Relaxed structures from a DFT study of these cases:
- an O vacancy with 2 N in place of 2 O beside it near the interface of amorphous HfO2 on amorphous InGa3Zn2O8
- an O vacancy near the interface of amorphous HfO2 on amorphous InGa3Zn2O8

They can include metastable forms and reference structures, such as a clean host or a free molecule. Learned potentials proposed many of the starting structures, and made any amorphous part.

A periodic cell (Ga30Hf40In10N2O157Zn20, charge +1, net moment 1 μB), relaxed in r2SCAN:
259
Lattice="11 0 0 0 11 0 0 0 25.96" pbc="T T T"
O 6.252 8.404 0.014
Ga 0.864 4.838 0.191
O 0.639 1.337 0.399
Ga 1.804 9.369 0.558
O 4.502 5.738 0.746
O 4.277 10.992 0.677
O 10.276 5.833 0.937
O 0.488 8.098 0.852
O 3.429 8.457 0.923
Zn 4.781 1.887 1.006
In 9.756 2.447 1.116
O 7.711 9.959 1.301
Zn 7.3 0.847 1.711
O 1.828 5.526 1.672
O 7.181 5.863 1.704
Zn 7.085 7.976 1.774
In 9.801 9.808 1.814
O 1.06 10.385 1.948
Ga 1.419 1.307 2.141
O 6.229 2.626 2.148
Zn 5.711 4.577 2.067
Ga 4.507 9.775 2.1
O 3.169 2.04 2.192
Ga 0.506 6.786 2.271
O 9.025 7.779 2.342
O 0.601 3.053 2.388
O 9.344 0.856 2.475
Ga 8.89 5.622 2.538
In 3.463 6.774 2.474
O 8.908 3.735 2.568
Zn 2.631 3.856 2.701
O 5.241 8.083 2.849
O 5.784 0.061 2.985
O 1.703 7.862 3.179
O 4.247 4.904 3.379
O 3.356 10.163 3.492
Zn 7.553 2.876 3.625
O 10.587 5.812 3.56
Zn 4.059 1.011 3.71
Ga 1.503 9.679 3.727
Ga 0.164 4.085 3.893
O 10.323 9.648 3.978
O 1.177 0.78 4.067
O 8.173 6.061 4.301
In 10.092 0.803 4.501
In 9.073 7.961 4.487
Ga 6.755 10.664 4.477
O 1.899 4.294 4.572
Ga 5.47 7.889 4.696
O 7.113 8.898 4.702
O 8.033 0.985 4.942
O 3.487 6.915 4.859
O 10.247 2.974 5.04
O 6.622 3.552 5.122
Ga 3.477 5.063 5.157
O 3.684 1.966 5.277
Ga 7.212 5.196 5.559
O 1.642 9.395 5.599
O 5.886 6.442 5.716
O 5.883 0.269 5.984
In 1.899 1.247 6.022
Ga 2.774 8.076 6.069
Zn 5.074 2.888 6.16
O 4.581 8.73 6.32
O 9.765 7.923 6.448
O 10.817 0.348 6.568
Zn 0.033 9.348 6.692
Ga 7.481 1.134 6.768
Ga 10.442 3.408 6.809
O 4.081 4.523 6.831
Ga 4.742 10.41 7.11
O 1.052 2.658 7.33
O 7.923 5.211 7.289
O 10.522 5.163 7.28
O 3.05 0.082 7.449
Zn 5.688 7.295 7.389
O 6.311 2.325 7.592
O 9.089 2.333 7.592
Ga 9.11 6.642 7.597
O 2.046 7.484 7.653
O 8.332 10.791 7.804
Ga 9.95 0.657 8.238
Zn 0.941 5.945 8.17
O 7.424 7.678 8.219
O 5.788 10.39 8.611
In 7.665 3.615 8.688
Ga 4.21 4.688 8.731
O 0.413 9.873 8.688
Ga 7.459 9.445 8.848
O 4.577 6.723 8.858
Zn 1.795 2.66 9.022
Ga 2.206 10.435 8.958
Zn 5.503 1.495 9.17
O 3.762 2.899 9.193
O 10.199 6.947 9.175
Ga 2.888 7.461 9.357
O 2.422 5.504 9.475
O 5.965 4.63 9.574
O 3.454 9.244 9.615
Ga 10.724 8.693 10
O 1.921 0.852 10.075
O 9.958 1.053 10.088
O 7.181 2.034 10.125
O 8.939 9.381 10.126
In 6.325 6.641 10.164
O 8.786 4.176 10.433
O 1.391 7.798 10.532
O 6.433 8.829 10.5
Ga 9.534 5.866 10.607
O 1.055 3.336 10.672
Ga 4.889 9.892 10.703
O 4.85 0.708 10.766
Ga 8.344 0.94 11.034
In 3.395 2.055 11.223
Ga 1.846 5.017 11.236
O 8.15 6.873 11.153
Zn 0.479 0.323 11.259
Zn 7.175 3.43 11.617
N 10.941 5.323 11.697
Ga 7.974 8.788 11.665
O 3.366 4.069 11.795
O 0.051 9.521 11.803
In 10.373 3.032 11.902
O 5.18 6.627 11.909
O 7.674 10.706 12.231
Ga 1.274 8.074 12.409
O 4.596 9.398 12.44
O 8.489 2.175 12.502
Ga 4.706 5.028 12.557
O 0.151 1.308 12.843
O 2.174 6.36 12.774
O 2.982 1.051 12.973
O 5.999 3.827 13.025
Zn 5.769 8.047 13.178
O 10.69 7.537 13.38
O 7.721 8.205 13.399
Zn 3.475 10.263 13.643
O 0.814 3.631 13.659
Zn 10.194 9.502 13.689
Hf 0.349 5.577 13.828
O 2.208 8.661 13.97
Hf 7.425 0.698 14.1
Hf 1.626 1.855 14.161
O 4.232 5.288 14.361
Zn 8.692 6.996 14.551
Hf 3.229 7.018 14.707
O 8.833 10.503 14.784
O 5.766 1.838 14.892
O 5.035 7.882 14.957
O 0.355 10.447 14.953
O 8.634 2.019 15.213
Hf 5.252 3.764 15.188
N 9.851 5.55 15.226
O 6.138 10.445 15.233
O 1.647 5.843 15.347
O 3.159 2.779 15.453
O 3.056 10.749 15.494
O 7.032 4.768 15.661
Hf 10 0.656 16.05
O 0.73 1.718 15.956
Hf 8.836 3.906 15.955
O 7.913 7.641 16.24
Hf 4.726 0.62 16.274
Hf 1.485 9.401 16.251
Hf 6.217 8.743 16.436
O 2.817 7.833 16.558
O 10.902 7.86 16.704
Hf 0.394 5.885 16.936
O 10.836 3.862 16.97
Hf 1.918 2.884 17.191
O 5.195 3.991 17.188
O 10.267 10.233 17.48
O 4.888 9.858 17.64
O 6.082 1.234 17.661
O 5.457 7.228 17.662
O 9.539 1.699 17.837
O 8.367 4.206 17.818
Hf 6.74 5.585 17.825
Hf 9.131 8.371 17.781
O 3.526 1.735 17.863
O 2.03 4.796 17.916
O 7.521 9.645 17.898
O 2.158 10.049 17.952
Hf 3.638 8.117 18.453
O 1.083 1.758 18.684
O 8.195 6.758 18.735
Hf 5.288 2.789 18.863
Hf 10.094 3.528 18.943
O 10.711 5.69 18.875
O 1.68 7.577 19.082
Hf 10.157 0.346 19.226
Hf 6.532 10.979 19.261
Hf 2.727 0.444 19.375
O 6.109 4.713 19.489
O 3.796 6.358 19.589
O 10.092 8.37 19.576
O 6.971 2.07 19.857
Hf 1.76 5.637 19.863
O 4.696 0.922 19.988
O 3.452 9.442 20.074
O 8.439 10.773 20.116
O 0.825 10.719 20.218
O 0.743 3.877 20.316
O 8.915 4.433 20.315
O 9.93 1.993 20.439
O 4.171 3.406 20.453
Hf 9.426 6.427 20.476
Hf 0.892 8.723 20.588
O 6.195 9.752 20.911
O 2.412 1.534 21.171
Hf 4.7 5.315 21.174
Hf 7.577 3.281 21.334
O 0.369 6.725 21.282
O 8.067 7.657 21.352
Hf 0.61 2.246 21.514
O 2.638 5.575 21.705
Hf 8.123 9.606 21.821
Hf 4.428 9.05 21.883
O 6.6 4.91 22.015
O 5.274 7.168 21.984
O 10.278 9.427 21.959
Hf 4.224 2.01 22.057
O 2.31 8.405 22.105
O 6.224 2.146 22.549
O 9.088 5.684 22.524
O 4.293 10.963 22.552
O 8.713 2.762 22.929
O 4.219 3.976 22.916
Hf 7.208 6.677 22.977
O 0.513 3.44 23.111
Hf 1.646 6.735 23.071
O 0.439 0.917 23.232
O 7.093 8.741 23.446
O 8.682 10.725 23.497
Hf 9.703 4.306 23.832
Hf 10.685 10.138 23.767
O 3.19 1.705 24.036
O 0.376 8.195 23.98
O 4.24 8.908 24.032
Hf 7.113 2.214 24.442
O 3.099 6.338 24.404
O 0.3 5.77 24.493
O 5.782 5.968 24.482
Hf 3.941 10.847 24.58
O 6.093 0.312 24.732
Hf 1.285 2.152 24.677
Hf 4.141 4.476 24.808
O 8.414 6.76 24.767
O 8.04 3.985 25.004
O 1.913 10.315 24.96
Hf 7.498 9.926 25.135
O 5.434 3.01 25.424
Hf 10.201 7.346 25.39
Hf 4.612 7.451 25.38
O 10.68 3.479 25.52
O 2.329 3.81 25.485
O 9.624 9.426 25.506
Zn 7.24 5.525 25.801
O 8.233 1.333 25.908

A periodic cell (Ga30Hf40In10N2O157Zn20, charge +1, net moment 1 μB), relaxed in r2SCAN:
259
Lattice="11 0 0 0 11 0 0 0 25.96" pbc="T T T"
O 6.265 8.415 0.013
Ga 0.853 4.854 0.208
O 0.622 1.351 0.39
Ga 1.8 9.363 0.544
O 4.509 5.746 0.744
O 4.272 10.998 0.666
O 0.529 8.057 0.836
O 3.429 8.459 0.923
Zn 4.766 1.897 0.986
O 10.257 5.83 0.961
In 9.742 2.451 1.104
O 7.688 9.98 1.317
Zn 7.276 0.863 1.711
O 1.823 5.53 1.688
O 7.183 5.863 1.702
Zn 7.085 7.975 1.768
In 9.776 9.834 1.824
O 1.019 10.377 1.918
Ga 1.399 1.314 2.129
O 6.218 2.614 2.136
Zn 5.718 4.573 2.07
Ga 4.503 9.769 2.084
O 3.153 2.04 2.169
Ga 0.498 6.788 2.286
O 9.034 7.8 2.32
O 0.592 3.066 2.39
O 9.324 0.873 2.479
Ga 8.89 5.599 2.526
In 3.459 6.771 2.464
O 8.887 3.719 2.56
Zn 2.623 3.853 2.699
O 5.245 8.081 2.834
O 5.764 0.052 2.984
O 1.682 7.866 3.205
O 4.252 4.88 3.363
O 3.331 10.161 3.456
Zn 7.55 2.845 3.618
O 10.574 5.808 3.571
Zn 4.05 1.004 3.675
Ga 1.48 9.695 3.696
Ga 0.171 4.087 3.912
O 1.154 0.773 4.031
O 10.308 9.652 3.996
O 8.155 6.054 4.279
In 10.066 0.82 4.502
In 9.068 7.943 4.468
Ga 6.725 10.64 4.475
O 1.907 4.321 4.572
Ga 5.481 7.859 4.678
O 7.11 8.878 4.697
O 3.517 6.908 4.805
O 7.998 0.964 4.951
O 10.246 2.966 5.045
O 6.605 3.54 5.088
Ga 3.511 5.047 5.142
O 3.675 1.93 5.253
Ga 7.218 5.167 5.541
O 1.661 9.447 5.582
O 5.869 6.393 5.686
O 5.837 0.219 5.986
In 1.907 1.161 5.992
Ga 2.782 8.09 5.978
Zn 5.087 2.826 6.125
O 4.584 8.704 6.319
O 9.779 7.883 6.422
O 10.807 0.35 6.536
Zn 10.991 9.359 6.592
Ga 7.423 1.048 6.779
Ga 10.504 3.344 6.825
O 4.09 4.454 6.809
O 10.526 5.121 7.229
Ga 4.71 10.369 7.158
O 1.142 2.627 7.287
O 7.925 5.183 7.275
Zn 5.703 7.247 7.36
O 3.021 0.071 7.494
O 2.082 7.426 7.537
O 6.327 2.31 7.574
Ga 9.111 6.607 7.578
O 9.162 2.307 7.651
O 8.349 10.731 7.747
Zn 1.018 5.868 7.981
Ga 9.947 0.591 8.245
O 7.415 7.66 8.178
O 0.323 9.884 8.635
O 5.835 10.468 8.599
In 7.727 3.576 8.663
Ga 4.221 4.598 8.696
O 4.603 6.613 8.805
Ga 7.416 9.419 8.806
Zn 1.849 2.396 8.992
Ga 2.173 10.302 8.97
Zn 5.47 1.507 9.201
O 10.158 6.899 9.15
Ga 2.948 7.41 9.224
O 3.773 2.824 9.283
O 2.428 5.436 9.353
O 3.594 9.196 9.414
O 6.003 4.55 9.544
Ga 10.612 8.62 9.855
O 9.905 0.923 10.132
O 7.209 1.985 10.059
O 8.856 9.352 10.087
O 1.889 0.648 10.18
In 6.29 6.557 10.175
O 1.488 8.009 10.27
O 0.843 3.222 10.416
O 8.891 4.154 10.51
O 6.345 8.761 10.467
Ga 9.621 5.868 10.717
Ga 4.826 9.85 10.73
O 4.853 0.676 10.832
Ga 1.623 4.786 10.946
Ga 8.247 0.819 11.034
O 8.127 6.815 11.131
In 3.342 1.948 11.342
Zn 0.394 10.98 11.292
Zn 7.142 3.4 11.505
Ga 7.874 8.707 11.616
In 10.251 2.804 11.697
N 0.223 5.846 11.674
O 5.035 6.633 11.84
O 3.086 4.031 11.855
O 10.856 9.104 11.857
Ga 1.057 7.608 12.037
O 7.601 10.588 12.224
O 4.42 9.347 12.436
O 8.332 2.086 12.491
Ga 4.43 5.08 12.524
O 10.96 1.1 12.722
O 5.88 3.949 12.732
O 2.769 0.96 13.052
O 2.252 6.579 13.055
Zn 5.647 8.031 13.164
O 0.433 3.592 13.383
O 7.636 8.159 13.392
Zn 9.701 9.06 13.698
Zn 3.344 10.168 13.733
O 10.258 7.23 13.801
Hf 0.503 5.534 13.869
Hf 7.375 0.663 14.096
Hf 1.257 1.738 14.135
O 4.422 5.316 14.402
O 2.081 8.685 14.423
O 5.689 2.012 14.643
Zn 8.458 6.706 14.625
O 8.948 10.491 14.711
Hf 5.899 4.011 14.859
O 7.723 4.8 14.913
Hf 3.236 7.027 14.882
O 5.014 7.979 14.998
O 0.661 0.011 15.208
O 8.38 1.959 15.308
O 6.134 10.596 15.3
O 1.839 5.542 15.419
O 2.788 2.376 15.478
N 10.241 5.569 15.561
O 10.995 2.371 15.668
O 3.371 10.565 15.659
Hf 9.251 3.76 15.993
Hf 9.903 0.709 16.074
Hf 4.558 1.059 16.083
Hf 1.515 9.477 16.248
O 7.823 7.556 16.307
Hf 6.179 8.86 16.503
O 10.957 8.012 16.703
O 2.654 7.627 16.762
O 5.688 4.065 16.903
Hf 0.747 6.153 17.089
Hf 1.825 3.011 17.162
O 0.019 4.097 17.222
O 10.293 10.315 17.492
O 5.941 1.234 17.577
O 5.41 7.206 17.609
O 8.416 4.334 17.655
O 9.495 1.844 17.837
Hf 9.176 8.415 17.77
O 7.626 9.743 17.784
O 3.55 1.994 17.874
Hf 6.822 5.747 17.89
O 2.3 10.019 17.981
O 2.237 4.825 18.079
O 5.06 9.691 18.054
O 1.08 1.68 18.456
Hf 3.655 8.143 18.534
Hf 5.332 2.902 18.749
O 8.231 6.88 18.811
O 10.755 5.803 18.945
Hf 10.053 3.672 19.004
O 1.648 7.568 19.11
Hf 10.095 0.415 19.215
Hf 6.421 10.961 19.196
Hf 2.715 0.515 19.319
O 6.054 4.854 19.435
O 10.128 8.474 19.571
O 3.812 6.489 19.741
O 6.94 2.164 19.762
O 4.67 0.957 19.959
Hf 1.775 5.656 19.961
O 8.378 10.823 20.093
O 3.277 9.482 20.188
O 0.787 10.833 20.2
O 0.724 3.88 20.313
O 8.826 4.557 20.289
O 9.9 2.07 20.433
O 4.274 3.45 20.436
Hf 9.474 6.533 20.516
Hf 0.964 8.818 20.6
O 6.161 9.787 20.93
O 2.394 1.639 21.111
Hf 4.718 5.346 21.226
Hf 7.569 3.287 21.318
O 0.398 6.809 21.331
O 8.078 7.727 21.374
Hf 0.575 2.249 21.545
O 2.634 5.57 21.786
Hf 8.102 9.675 21.817
Hf 4.401 9.079 21.908
Hf 4.229 2.035 22.005
O 6.627 4.932 22.005
O 5.296 7.202 22.04
O 10.288 9.5 21.956
O 2.293 8.447 22.199
O 4.261 0 22.542
O 6.238 2.147 22.511
O 9.122 5.734 22.521
O 8.717 2.802 22.911
O 4.242 3.98 22.918
Hf 7.222 6.719 22.982
O 0.496 3.469 23.117
Hf 1.626 6.774 23.115
O 0.444 0.938 23.236
O 7.129 8.771 23.473
O 8.676 10.776 23.508
Hf 9.687 4.35 23.846
Hf 10.672 10.162 23.779
O 3.171 1.738 24.029
O 0.319 8.213 23.994
O 4.257 8.947 24.045
Hf 7.11 2.219 24.424
O 3.099 6.362 24.43
O 0.29 5.794 24.526
O 5.781 5.976 24.479
Hf 3.922 10.886 24.574
O 6.074 0.339 24.715
Hf 1.277 2.189 24.679
Hf 4.137 4.492 24.81
O 8.413 6.72 24.773
O 8.034 3.975 25.013
O 1.904 10.319 24.953
Hf 7.489 9.966 25.15
O 5.433 3.021 25.414
Hf 10.175 7.365 25.42
Hf 4.622 7.468 25.375
O 10.67 3.499 25.523
O 2.323 3.834 25.494
O 9.607 9.441 25.53
Zn 7.214 5.51 25.802
O 8.22 1.324 25.894

A periodic cell (Ga30Hf40In10N2O157Zn20, charge +1, net moment 1 μB), relaxed in r2SCAN:
259
Lattice="11 0 0 0 11 0 0 0 25.96" pbc="T T T"
Ga 0.858 4.827 0.197
O 0.614 1.312 0.378
Ga 1.805 9.335 0.541
O 4.507 5.717 0.72
O 4.277 10.97 0.661
O 0.548 8.014 0.797
O 10.258 5.811 0.947
O 3.445 8.437 0.906
Zn 4.757 1.873 0.981
In 9.727 2.42 1.093
O 7.673 9.945 1.315
Zn 7.266 0.835 1.713
O 1.822 5.492 1.682
O 7.172 5.847 1.697
Zn 7.076 7.95 1.78
In 9.766 9.806 1.822
O 1.015 10.34 1.921
Ga 1.389 1.277 2.122
O 6.206 2.597 2.137
Zn 5.707 4.555 2.071
Ga 4.493 9.752 2.089
O 3.144 2.009 2.169
Ga 0.491 6.757 2.266
O 9.036 7.773 2.318
O 0.581 3.022 2.378
O 9.317 0.843 2.471
O 8.878 3.7 2.547
Ga 8.884 5.582 2.517
In 3.453 6.753 2.452
Zn 2.621 3.824 2.693
O 5.227 8.059 2.845
O 5.758 0.034 2.989
O 1.685 7.837 3.166
O 4.236 4.886 3.363
O 3.323 10.142 3.463
Zn 7.543 2.838 3.621
O 10.571 5.78 3.559
Zn 4.044 0.987 3.684
Ga 1.478 9.648 3.712
Ga 0.159 4.054 3.886
O 1.148 0.737 4.042
O 10.296 9.624 3.985
O 8.146 6.039 4.266
In 10.065 0.778 4.501
In 9.061 7.924 4.478
Ga 6.734 10.63 4.475
O 1.893 4.271 4.559
Ga 5.455 7.861 4.694
O 7.101 8.865 4.687
O 8.004 0.959 4.937
O 3.472 6.896 4.854
O 10.228 2.941 5.019
O 6.598 3.533 5.097
Ga 3.469 5.042 5.144
O 3.67 1.925 5.257
Ga 7.199 5.173 5.534
O 1.621 9.36 5.588
O 5.871 6.414 5.709
O 5.865 0.22 5.99
In 1.893 1.172 5.989
Zn 5.059 2.85 6.14
Ga 2.768 8.055 6.074
O 4.577 8.695 6.33
O 9.736 7.871 6.448
O 10.796 0.301 6.564
Zn 0.001 9.299 6.674
Ga 7.444 1.095 6.769
Ga 10.441 3.359 6.79
O 4.073 4.484 6.811
Ga 4.736 10.372 7.134
O 10.497 5.117 7.248
O 1.067 2.62 7.269
O 7.899 5.192 7.264
O 3.029 0.02 7.425
Zn 5.662 7.24 7.395
O 6.287 2.3 7.579
O 9.076 2.292 7.563
Ga 9.092 6.6 7.617
O 2.045 7.46 7.661
O 8.299 10.739 7.785
Zn 0.931 5.919 8.079
Ga 9.908 0.613 8.215
O 7.392 7.643 8.243
In 7.663 3.592 8.648
O 5.765 10.394 8.646
Ga 4.215 4.644 8.71
O 0.389 9.767 8.662
Zn 1.835 2.47 8.938
O 4.551 6.639 8.855
Ga 7.44 9.419 8.869
Ga 2.187 10.289 8.904
Zn 5.446 1.533 9.209
O 3.772 2.868 9.204
O 10.202 6.879 9.189
O 2.358 5.437 9.421
Ga 2.872 7.381 9.392
O 5.972 4.599 9.576
O 3.481 9.154 9.559
O 1.936 0.683 10.028
Ga 10.718 8.614 9.993
O 9.917 0.999 10.051
O 7.164 2.023 10.094
O 8.952 9.325 10.127
In 6.339 6.618 10.165
O 8.783 4.178 10.37
O 6.429 8.832 10.511
O 1.39 7.775 10.59
O 1.158 3.034 10.657
Ga 9.58 5.834 10.689
Ga 4.863 9.902 10.667
O 4.788 0.723 10.809
Ga 8.324 0.971 11.041
Ga 1.679 4.791 11.053
Zn 0.448 0.31 11.181
O 8.16 6.848 11.178
In 3.254 2.023 11.25
Zn 7.163 3.494 11.511
Ga 7.971 8.783 11.665
O 3.234 4.088 11.839
N 10.952 5.208 11.78
O 5.07 6.689 11.825
O 0.045 9.49 11.848
In 10.35 3.078 11.886
O 7.699 10.717 12.238
O 4.514 9.38 12.391
O 8.418 2.219 12.498
Ga 4.572 5.106 12.491
Ga 1.254 8.102 12.481
O 0.03 1.28 12.76
O 6.035 4.056 12.888
O 2.859 1.019 13.012
O 2.161 6.483 12.953
Zn 5.712 8.055 13.141
O 7.643 8.236 13.384
O 10.594 7.59 13.581
Zn 10.238 9.716 13.661
Zn 3.51 10.275 13.654
Hf 0.481 5.549 13.828
O 0.609 3.547 13.893
Hf 7.424 0.75 14.08
O 2.141 8.739 14.087
Hf 1.419 1.678 14.21
O 4.292 5.359 14.355
Zn 8.837 7.249 14.54
O 5.792 2.024 14.704
Hf 3.228 7.059 14.761
O 8.855 10.566 14.795
O 4.995 8.016 14.947
O 0.435 10.7 14.917
Hf 5.615 4.007 14.998
O 8.601 2.111 15.247
O 6.083 10.623 15.253
O 1.776 5.73 15.417
N 10.036 5.75 15.366
O 3.083 2.546 15.469
O 7.284 4.966 15.494
O 3.181 10.719 15.535
Hf 9.007 3.991 15.95
Hf 9.927 0.737 16.132
Hf 4.588 1.045 16.095
O 0.607 1.815 16.072
O 7.933 7.773 16.169
Hf 1.526 9.505 16.214
Hf 6.185 8.881 16.431
O 2.749 7.842 16.613
O 10.947 8.016 16.672
O 5.392 3.949 17.015
O 10.909 4.041 16.962
Hf 0.593 6.104 17.017
Hf 1.899 2.979 17.165
O 5.452 7.194 17.533
O 10.245 10.317 17.515
O 5.947 1.214 17.599
O 8.387 4.232 17.743
Hf 6.776 5.655 17.795
Hf 9.145 8.445 17.754
O 7.559 9.727 17.843
O 9.508 1.784 17.883
O 3.501 1.866 17.889
O 4.985 9.708 17.943
O 2.146 10.168 17.92
O 2.116 4.844 18.006
Hf 3.669 8.119 18.471
O 1.061 1.92 18.715
O 8.213 6.818 18.68
Hf 5.293 2.845 18.807
Hf 10.132 3.599 18.939
O 10.725 5.73 18.87
O 1.647 7.562 19.013
Hf 6.397 10.936 19.211
Hf 10.055 0.39 19.281
Hf 2.663 0.54 19.364
O 6.039 4.803 19.397
O 10.111 8.417 19.548
O 3.817 6.458 19.661
O 6.925 2.1 19.792
Hf 1.765 5.661 19.913
O 4.638 0.935 19.985
O 3.258 9.45 20.11
O 8.345 10.79 20.118
O 8.861 4.478 20.229
O 0.765 10.795 20.195
O 4.192 3.43 20.428
O 0.689 3.951 20.384
Hf 9.447 6.461 20.448
O 9.855 2.06 20.475
Hf 0.948 8.777 20.547
O 6.133 9.731 20.918
O 2.375 1.603 21.186
Hf 4.724 5.319 21.179
Hf 7.635 3.231 21.303
O 0.389 6.784 21.26
O 8.054 7.662 21.312
Hf 0.565 2.287 21.544
O 2.648 5.585 21.735
Hf 8.088 9.605 21.814
Hf 4.367 9.041 21.877
O 10.257 9.471 21.924
Hf 4.224 2.012 22.023
O 6.635 4.879 21.952
O 5.288 7.167 22.007
O 2.276 8.421 22.151
O 9.124 5.669 22.443
O 6.24 2.122 22.504
O 4.239 10.958 22.527
O 4.241 3.968 22.899
Hf 7.228 6.648 22.938
O 8.712 2.788 22.955
O 0.478 3.463 23.141
Hf 1.622 6.74 23.082
O 0.419 0.921 23.229
O 7.186 8.682 23.481
O 8.657 10.738 23.491
Hf 10.651 10.14 23.746
Hf 9.649 4.37 23.886
O 0.302 8.184 23.949
O 3.172 1.707 24.031
O 4.268 8.909 24.016
Hf 7.107 2.179 24.415
O 3.097 6.342 24.397
O 0.306 5.773 24.514
O 5.79 5.941 24.452
Hf 3.917 10.849 24.562
O 6.064 0.291 24.691
Hf 1.264 2.162 24.67
O 8.481 6.538 24.707
Hf 4.134 4.46 24.796
O 1.91 10.279 24.944
O 8.021 3.911 25.065
Hf 7.483 9.935 25.15
O 5.419 2.983 25.399
Hf 10.182 7.341 25.396
Hf 4.629 7.435 25.352
O 10.666 3.477 25.529
O 2.322 3.806 25.481
O 9.594 9.396 25.512
Zn 7.194 5.472 25.801
O 8.206 1.257 25.887
O 6.289 8.357 25.954
